Relaxed structures from a DFT study of these cases:
- bulk polar (Pca21) Hf0.5Zr0.5O2; ordered alloy, stress-free
- bulk hcp Ru; stress-free
- a shorted capacitor of polar (Pca21) Hf0.5Zr0.5O2 (001) between Ru(0001) electrodes; 8 cation planes thick, ordered alloy, hcp Ru strained to fit the film, abrupt single-domain model

They can include metastable forms, forms that only their symmetry keeps from distorting, and reference structures, such as a clean host or a free molecule. Many lattices were held, and may come from another functional. Learned potentials proposed many of the starting structures, and made any amorphous part.

A periodic stack of film and electrode (24 Hf, 96 O, 78 Ru and 24 Zr atoms), relaxed in r2SCAN+rVV10 with its third lattice vector free:
222
Lattice="5.2469 5.0351 0 -5.2423 10.0702 0 -1.0676 -3.2997 33.7649" pbc="T T T"
Zr -2.768 7.649 0.001
Hf -0.131 9.836 0.009
Hf -0.174 14.86 0.011
O -1.824 5.894 0.498
O 0.732 1.475 0.636
O -1.871 10.916 0.566
O 0.743 11.574 0.646
O 3.375 5.896 0.668
O -1.225 3.505 1.011
O 0.742 6.515 0.976
O 1.403 3.93 1.147
O -3.873 8.958 1.233
O -1.227 13.545 1.249
O -1.222 8.552 1.308
O 1.347 8.913 1.25
Hf 0.132 2.543 2.396
Zr -2.432 4.929 2.418
Zr 2.772 4.932 2.504
Zr -2.463 9.973 2.505
Hf 0.178 12.611 2.499
Hf 0.168 7.634 2.628
O -3.287 6.636 3.121
O -3.328 11.686 3.125
O -0.689 0.866 3.173
O -0.728 5.914 3.207
O -0.693 10.933 3.187
O 1.93 6.622 3.267
O -1.401 3.535 3.654
O 3.847 3.553 3.749
O 1.181 3.933 3.69
O -4.031 8.973 3.745
O -1.395 8.605 3.797
O 1.241 9.031 3.778
Hf -0.181 -0.132 5.021
Zr 2.433 2.571 5.011
Hf -0.173 4.912 4.995
Zr -2.794 7.602 5.043
Zr 2.464 7.622 5.047
Hf -0.177 9.951 5.055
O 0.674 1.581 5.699
O -1.942 5.877 5.687
O 3.317 5.887 5.695
O 0.664 6.632 5.697
O -1.948 10.92 5.676
O 0.673 11.669 5.692
O -1.216 3.545 6.251
O 4.014 3.535 6.278
O 1.376 3.956 6.251
O -1.234 8.574 6.301
O -3.874 8.987 6.28
O 1.368 8.989 6.297
Hf 0.167 2.581 7.539
Zr -2.456 4.933 7.562
Zr 2.789 4.924 7.552
Hf 0.166 7.62 7.561
Zr -2.463 9.959 7.565
Hf 0.163 12.659 7.554
O -0.68 0.87 8.226
O 1.934 1.627 8.195
O -0.679 5.904 8.228
O -3.308 6.663 8.192
O 1.939 6.658 8.193
O -0.677 10.935 8.214
O -1.379 3.539 8.797
O 3.866 3.544 8.809
O 1.218 3.959 8.799
O -1.38 8.58 8.818
O -4.024 8.996 8.813
O 1.223 8.995 8.818
Hf -0.181 -0.122 10.078
Zr 2.443 2.574 10.083
Hf -0.179 4.907 10.073
Zr -2.8 7.612 10.092
Zr 2.449 7.611 10.082
Hf -0.178 9.945 10.081
O 0.656 1.608 10.729
O -1.961 5.859 10.7
O 3.287 5.864 10.709
O 0.66 6.638 10.725
O -1.962 10.896 10.697
O 0.656 11.682 10.719
O -1.239 3.532 11.341
O 4.006 3.532 11.342
O 1.361 3.963 11.337
O -1.239 8.567 11.345
O -3.885 9.001 11.345
O 1.363 8.989 11.342
Hf 0.177 2.582 12.593
Zr -2.457 4.93 12.604
Zr 2.795 4.924 12.6
Hf 0.168 7.603 12.586
Zr -2.448 9.973 12.609
Hf 0.175 12.651 12.593
O -0.644 0.831 13.207
O 1.983 1.681 13.165
O -0.644 5.841 13.195
O -3.264 6.71 13.153
O 1.969 6.688 13.186
O -0.628 10.881 13.176
O -1.368 3.502 13.884
O 3.894 3.537 13.883
O 1.238 3.977 13.886
O -1.354 8.54 13.877
O -4 9.013 13.883
O 1.233 9.005 13.873
Hf -0.182 -0.101 15.103
Zr 2.44 2.606 15.123
Hf -0.234 4.872 15.107
Zr -2.826 7.614 15.105
Zr 2.406 7.608 15.102
Hf -0.213 9.916 15.095
O -2.071 5.771 15.543
O -2.028 10.836 15.494
O 0.616 1.708 15.584
O 3.249 5.846 15.619
O -4.653 6.688 15.56
O 0.559 6.665 15.587
O 3.975 3.542 16.428
O 1.29 4.074 16.447
O -1.358 8.539 16.443
O 1.234 8.941 16.434
O -3.959 9.039 16.448
O -1.348 3.466 16.491
Hf 0.234 2.589 17.535
Zr -2.599 4.951 17.542
Hf -5.086 7.518 17.504
Hf 0.055 7.455 17.504
Zr -2.48 10.088 17.521
Zr 2.849 4.974 17.569
O 2.231 1.972 17.746
O -0.531 10.696 17.806
O -0.459 0.758 17.879
O -0.728 5.633 17.916
O -3.205 6.857 17.852
O 1.873 6.693 17.996
Ru 2.655 2.154 19.936
Ru 0.16 0.93 20
Ru -1.201 5.32 20.027
Ru -3.312 6.859 19.994
Ru -0.511 10.671 19.972
Ru -1.693 2.669 20.108
Ru 0.715 3.737 20.121
Ru -3.732 4.111 20.08
Ru 1.197 6.518 20.083
Ru -0.893 8.063 20.112
Ru -5.383 8.398 20.11
Ru -3.005 9.476 20.116
Ru 3.073 4.81 20.23
Ru 1.173 2.262 22.121
Ru -2.83 5.389 22.112
Ru -4.867 6.918 22.115
Ru -2.054 10.795 22.094
Ru 0.76 -0.434 22.212
Ru -1.249 1.134 22.206
Ru 3.578 3.385 22.193
Ru -0.838 3.821 22.151
Ru 1.574 4.993 22.248
Ru -0.411 6.579 22.171
Ru 2.002 7.731 22.188
Ru -2.456 8.079 22.181
Ru -0.028 9.26 22.171
Ru -0.142 -1.724 24.304
Ru 0.263 1.021 24.308
Ru 2.664 2.146 24.317
Ru -1.756 2.566 24.336
Ru 0.659 3.699 24.32
Ru -3.768 4.125 24.303
Ru 3.083 4.87 24.328
Ru -1.341 5.284 24.308
Ru 1.071 6.438 24.332
Ru -3.38 6.801 24.303
Ru -0.942 7.981 24.31
Ru -2.964 9.525 24.312
Ru -0.545 10.705 24.287
Ru 0.759 -0.451 26.467
Ru -1.254 1.104 26.469
Ru 1.178 2.275 26.493
Ru -3.261 2.668 26.494
Ru 3.582 3.415 26.453
Ru -0.85 3.822 26.459
Ru 1.575 4.977 26.488
Ru -2.865 5.366 26.466
Ru -0.447 6.533 26.479
Ru -4.885 6.912 26.483
Ru -2.469 8.067 26.473
Ru -0.039 9.241 26.462
Ru -2.061 10.781 26.457
Ru -0.161 -1.729 28.641
Ru -2.175 -0.193 28.649
Ru 0.258 0.992 28.576
Ru 2.689 2.15 28.626
Ru -1.776 2.52 28.637
Ru 0.656 3.697 28.642
Ru -1.358 5.254 28.627
Ru 1.068 6.432 28.608
Ru -3.393 6.805 28.647
Ru -0.964 7.975 28.638
Ru -2.99 9.473 28.618
Ru -0.545 10.665 28.611
Ru -3.799 4.069 28.65
Ru -2.152 10.73 30.643
Ru 0.711 -0.538 30.702
Ru -1.287 1.025 30.703
Ru 1.165 2.314 30.693
Ru -3.273 2.612 30.691
Ru 3.531 3.356 30.686
Ru -0.868 3.749 30.667
Ru 1.571 5.009 30.733
Ru -2.828 5.356 30.662
Ru -0.432 6.525 30.699
Ru -2.508 8.035 30.687
Ru -4.93 6.834 30.791
Ru -0.044 9.225 30.796
O -0.286 0.176 32.437
O 0.128 2.855 32.418
O -5.171 5.497 32.472
O 0.318 5.693 32.502
O 2.598 0.519 32.592
O -2.44 5.294 32.629
Zr 1.378 -0.751 33.687
Hf -1.097 1.651 33.709
Zr 1.211 4.165 33.74
